Relaxed structures: AgMg(110) on BaO-ended BaZrO3(001) (cubic perovskite structure)

The metal film is strained to fit the substrate, and the learned potential PET-MAD placed it. DFT then relaxed the substrate's upper half and the film's two nearest planes, with the rest of the film rigid.

The interface (24 Ag, 10 Ba, 24 Mg, 30 O and 10 Zr atoms), relaxed in r2SCAN+rVV10:
98
Lattice="4.1933 8.3866 0 -8.3866 4.1933 0 0 0 27.6046" pbc="T T F"
O -4.193 2.097 5.503
Zr -2.096 2.097 5.516
O 0 2.097 5.503
O -6.29 4.193 5.5
O -2.097 4.193 5.5
O 2.097 4.193 5.5
Zr -6.29 6.29 5.516
O -4.193 6.29 5.503
Zr -2.096 6.29 5.516
O 0 6.29 5.503
Zr 2.097 6.29 5.516
O -2.097 8.386 5.5
O 2.096 8.386 5.5
O -4.194 10.483 5.503
Zr -2.096 10.483 5.516
Ba 0 0 7.491
O -2.097 2.097 7.491
Ba -4.193 4.193 7.491
Ba 0 4.193 7.491
O -6.29 6.29 7.491
O -2.097 6.29 7.491
O 2.097 6.29 7.491
Ba -4.193 8.387 7.491
Ba 0 8.387 7.491
O -2.097 10.483 7.491
O -6.285 4.186 9.542
O -4.177 2.106 9.649
O -0.01 2.117 9.563
Zr -6.29 6.286 9.631
O -0.015 6.278 9.604
Zr 2.068 6.297 9.647
O -2.105 8.38 9.608
O 2.08 8.382 9.617
Zr -2.108 10.488 9.624
Zr -2.081 2.091 9.659
O -4.176 6.291 9.675
Zr -2.092 6.285 9.671
O -6.281 8.397 9.661
O -4.223 10.477 9.658
O -2.104 4.193 9.757
Ba -8.283 4.145 11.547
Ba -0.074 8.497 11.512
Ba 0.062 4.079 11.618
Ba -4.319 4.236 11.637
O -6.368 6.177 11.624
Ba -4.22 8.39 11.602
O -2.098 10.528 11.638
O -1.961 1.953 11.765
O 1.957 6.291 11.758
O -2.039 6.439 11.797
Mg -1.886 1.765 13.748
Mg 1.803 6.476 13.703
Mg -1.937 6.456 13.779
Ag -2.146 10.804 14.217
Ag 0.015 8.992 14.816
Mg -6.752 5.253 14.903
Ag 3.654 7.863 15.035
Mg -3.972 3.555 15.148
Ag 1.56 3.933 15.071
Ag -1.25 4.087 15.058
Ag -4.342 6.436 15.062
Mg -4.187 9.184 15.155
Ag 0.049 6.49 15.877
Mg -2.636 5.721 17.198
Mg 1.896 8.387 17.193
Ag 0.163 1.453 17.269
Ag 2.472 5.694 17.327
Mg -0.82 9.756 17.322
Ag -2.498 2.815 17.416
Ag -5.214 4.334 17.448
Mg -5.669 7.039 17.42
Mg -3.459 11.296 17.355
Mg 0.004 4.254 17.502
Ag -3.239 8.411 17.537
Mg -1.101 2.139 19.757
Mg -3.897 3.537 19.757
Ag 1.345 3.537 19.757
Mg -6.692 4.935 19.757
Ag -1.451 4.935 19.757
Ag -4.246 6.333 19.757
Mg 0.995 6.333 19.757
Mg -1.8 7.731 19.757
Ag 3.442 7.731 19.757
Mg -4.596 9.128 19.757
Ag 0.646 9.128 19.757
Ag -2.149 10.526 19.757
Ag 0.297 1.441 22.081
Ag -2.499 2.838 22.081
Ag -5.294 4.236 22.081
Mg -0.053 4.236 22.081
Mg -2.848 5.634 22.081
Ag 2.393 5.634 22.081
Mg -5.644 7.032 22.081
Ag -0.402 7.032 22.081
Ag -3.198 8.429 22.081
Mg 2.044 8.429 22.081
Mg -0.752 9.827 22.081
Mg -3.547 11.225 22.081

The strained film alone (24 Ag and 24 Mg atoms), relaxed in r2SCAN+rVV10:
48
Lattice="4.1933 8.3866 0 -8.3866 4.1933 0 0 0 27.6046" pbc="T T F"
Mg -1.063 2.178 14.929
Mg -3.882 3.573 14.877
Mg -6.689 4.988 14.882
Mg 1.016 6.409 14.881
Mg -1.8 7.753 14.902
Mg -4.588 9.172 14.906
Ag 1.352 3.606 15.072
Ag -1.444 4.983 15.071
Ag -4.225 6.369 15.096
Ag 3.47 7.745 15.095
Ag 0.66 9.198 15.06
Ag -2.125 10.556 15.091
Ag 0.3 1.411 17.345
Ag -2.506 2.841 17.331
Ag -5.294 4.235 17.326
Ag 2.382 5.633 17.336
Ag -0.396 6.999 17.329
Mg -0.06 4.222 17.377
Mg -2.856 5.633 17.389
Mg -5.654 7.033 17.377
Ag -3.206 8.424 17.363
Mg 2.031 8.428 17.37
Mg -0.75 9.805 17.397
Mg -3.55 11.201 17.393
Mg -1.101 2.139 19.757
Mg -3.897 3.537 19.757
Ag 1.345 3.537 19.757
Mg -6.692 4.935 19.757
Ag -1.451 4.935 19.757
Ag -4.246 6.333 19.757
Mg 0.995 6.333 19.757
Mg -1.8 7.731 19.757
Ag 3.442 7.731 19.757
Mg -4.596 9.128 19.757
Ag 0.646 9.128 19.757
Ag -2.149 10.526 19.757
Ag 0.297 1.441 22.081
Ag -2.499 2.838 22.081
Ag -5.294 4.236 22.081
Mg -0.053 4.236 22.081
Mg -2.848 5.634 22.081
Ag 2.393 5.634 22.081
Mg -5.644 7.032 22.081
Ag -0.402 7.032 22.081
Ag -3.198 8.429 22.081
Mg 2.044 8.429 22.081
Mg -0.752 9.827 22.081
Mg -3.547 11.225 22.081

The substrate's slab alone (10 Ba, 30 O and 10 Zr atoms), relaxed in r2SCAN+rVV10:
50
Lattice="4.1933 8.3866 0 -8.3866 4.1933 0 0 0 27.6046" pbc="T T F"
O -4.193 2.097 5.503
Zr -2.096 2.097 5.516
O 0 2.097 5.503
O -6.29 4.193 5.5
O -2.097 4.193 5.5
O 2.097 4.193 5.5
Zr -6.29 6.29 5.516
O -4.193 6.29 5.503
Zr -2.096 6.29 5.516
O 0 6.29 5.503
Zr 2.097 6.29 5.516
O -2.097 8.386 5.5
O 2.096 8.386 5.5
O -4.194 10.483 5.503
Zr -2.096 10.483 5.516
Ba 0 0 7.491
O -2.097 2.097 7.491
Ba -4.193 4.193 7.491
Ba 0 4.193 7.491
O -6.29 6.29 7.491
O -2.097 6.29 7.491
O 2.097 6.29 7.491
Ba -4.193 8.387 7.491
Ba 0 8.387 7.491
O -2.097 10.483 7.491
O 0 2.095 9.643
O -6.29 4.193 9.643
O -2.096 4.193 9.643
O 2.097 4.193 9.643
O -4.193 6.288 9.644
O 0 6.288 9.644
O -2.096 8.386 9.643
O 2.097 8.386 9.643
O -4.193 10.482 9.643
O 0 10.482 9.643
Zr -2.098 2.1 9.67
Zr -6.291 6.294 9.67
Zr -2.098 6.294 9.67
Zr 2.095 6.294 9.67
Zr -2.098 10.487 9.67
Ba -0.007 0.019 11.555
Ba -4.2 4.212 11.555
Ba -0.007 4.212 11.555
Ba -4.2 8.405 11.555
Ba -0.007 8.405 11.555
O -2.091 2.08 11.696
O -6.284 6.274 11.696
O -2.091 6.274 11.696
O 2.103 6.274 11.696
O -2.091 10.467 11.696

The strained film alone (24 Ag and 24 Mg atoms), relaxed in r2SCAN+rVV10:
48
Lattice="4.1933 8.3866 0 -8.3866 4.1933 0 0 0 27.6046" pbc="T T F"
Mg -1.268 1.827 13.639
Mg -4.064 3.225 13.639
Mg -6.859 4.622 13.639
Mg 0.828 6.02 13.639
Mg -1.967 7.418 13.639
Mg -4.763 8.816 13.639
Ag 1.18 3.224 13.89
Ag -1.615 4.622 13.89
Ag -4.411 6.02 13.89
Ag 3.277 7.418 13.89
Ag 0.481 8.815 13.89
Ag -2.314 10.213 13.89
Ag 0.124 1.12 16.076
Ag -2.672 2.518 16.076
Ag -5.467 3.915 16.076
Ag 2.22 5.313 16.076
Ag -0.575 6.711 16.076
Ag -3.371 8.109 16.076
Mg -0.223 3.914 16.202
Mg -3.019 5.312 16.202
Mg -5.814 6.71 16.202
Mg 1.873 8.107 16.202
Mg -0.922 9.505 16.202
Mg -3.718 10.903 16.202
Mg -1.271 1.822 18.551
Mg -4.066 3.22 18.551
Ag 1.175 3.22 18.551
Mg -6.862 4.617 18.551
Ag -1.62 4.617 18.551
Ag -4.416 6.015 18.551
Mg 0.826 6.015 18.551
Mg -1.97 7.413 18.551
Ag 3.272 7.413 18.551
Mg -4.765 8.811 18.551
Ag 0.476 8.811 18.551
Ag -2.319 10.208 18.551
Ag 0.127 1.123 20.876
Ag -2.669 2.521 20.876
Ag -5.464 3.919 20.876
Mg -0.223 3.919 20.876
Mg -3.018 5.316 20.876
Ag 2.223 5.316 20.876
Mg -5.814 6.714 20.876
Ag -0.572 6.714 20.876
Ag -3.368 8.112 20.876
Mg 1.874 8.112 20.876
Mg -0.921 9.51 20.876
Mg -3.717 10.907 20.876
